Relaxed structures: In0.5625Ga0.4375As/In0.25Al0.75As0.75Sb0.25 on InP(001)

Each layer is strained to the substrate's lattice, and an alloy is one quasirandom cell.

A superlattice of the two layers (Al20As41Ga11In17Sb7), relaxed in r2SCAN:
96
Lattice="8.3226 0 0 0 8.3226 0 0 0 35.3747" pbc="T T T"
Ga 4.213 4.194 0.66
In 4.178 8.303 0.67
In 8.28 4.191 0.838
In 8.307 8.296 0.867
As 2.219 4.251 2.145
As 6.106 4.168 2.269
As 2.135 8.229 2.324
As 6.187 0.006 2.393
In 2.122 2.139 3.713
Ga 6.189 2.134 3.707
Ga 2.132 6.178 3.672
Ga 6.196 6.2 3.69
As 0.001 6.141 5.01
As 8.209 2.185 5.127
As 4.162 6.153 5.095
As 4.269 2.177 5.215
Ga 8.283 4.203 6.545
Ga 4.197 4.205 6.593
In 4.195 8.287 6.613
In 8.279 8.287 6.572
As 2.072 4.17 7.886
As 6.249 4.269 8.008
As 2.076 0.011 8.102
As 6.236 8.22 8.222
In 6.226 2.145 9.591
In 2.103 2.156 9.578
In 2.1 6.185 9.573
Ga 6.231 6.18 9.579
As 8.221 6.213 11
As 0.008 2.093 11.122
As 4.27 6.126 11.089
As 4.16 2.202 11.213
Ga 4.199 4.204 12.65
In 8.302 4.195 12.641
In 4.202 8.287 12.613
In 8.275 8.275 12.611
As 2.174 4.273 14.08
As 2.075 8.202 14.132
As 6.163 4.162 14.157
As 6.241 -0.001 14.261
In 2.084 2.086 15.552
Ga 6.229 2.119 15.576
Ga 2.09 6.228 15.579
Ga 6.232 6.202 15.568
As 4.257 2.097 17.035
As 8.219 2.1 17.046
As 4.174 6.219 16.953
As 8.306 6.212 16.967
Al 4.27 8.297 18.284
Al 4.171 4.182 18.374
Al 8.301 4.178 18.408
Al 8.198 8.297 18.35
As 2.096 4.172 19.765
As 6.215 4.187 19.765
Sb 2.117 8.304 19.778
As 6.187 8.286 19.812
Al 6.136 2.109 21.122
Al 2.189 2.186 21.226
Al 6.14 6.199 21.204
Al 2.183 6.128 21.284
Sb 8.292 2.029 22.628
As 4.196 2.212 22.643
As 4.19 6.095 22.725
Sb 8.295 6.281 22.73
In 4.227 0.023 24.125
Al 4.185 4.114 24.244
Al 8.199 0.038 24.31
In 0 4.11 24.418
Sb 2.018 0.088 25.795
As 6.272 0.105 25.798
As 2.228 4.054 25.802
As 6.109 4.056 25.79
Al 6.227 2.105 27.266
In 6.233 6.224 27.259
Al 2.105 2.173 27.376
In 2.099 6.153 27.375
As 4.202 2.103 28.71
As 8.291 2.132 28.72
As 4.207 6.225 28.895
As 8.285 6.211 28.905
Al 4.254 0.045 30.092
Al 8.226 0.047 30.147
Al 4.194 4.122 30.175
Al 8.295 4.128 30.239
Sb 2.123 0.028 31.61
As 6.194 0.036 31.591
As 2.123 4.136 31.56
As 6.207 4.129 31.602
Al 6.129 6.233 32.934
Al 6.129 2.094 33.018
Al 2.21 6.119 33.038
Al 2.214 2.207 33.095
Sb 8.297 6.243 34.409
Sb 8.314 2.082 34.482
As 4.206 6.147 34.489
As 4.193 2.187 34.559
